Relaxed point defects in ScLiHf3Te4Se4 (P3m1)

Each is one defect in a periodic cell, named by the atoms that it adds and removes. Nearby atoms may have rearranged, and its site needn't be the most stable one. Unless it was free, the lattice is the bulk crystal's, which may come from another functional.

One interstitial Cu atom (CuHf3LiScSe4Te4), relaxed in r2SCAN+rVV10 with the lattice free:
14
Lattice="0.0659 -1.1487 -7.1225 -7.8072 -0.0567 0.0703 -3.8861 6.6478 1.1413" pbc="T T T"
Hf -1.805 2.058 -6.527
Se -3.676 0.757 -5.17
Te -7.552 0.717 -4.944
Te -9.545 4.032 -4.459
Te -5.616 4.056 -4.479
Li -1.749 -0.533 -3.506
Cu -9.77 3.604 -2.013
Se -1.876 1.318 -1.394
Se -5.689 1.322 -1.287
Te -7.663 4.664 -0.91
Se -3.798 4.614 -0.779
Sc -7.664 -0.029 -0.045
Hf -3.777 0.054 0.029
Hf -5.644 3.189 0.574
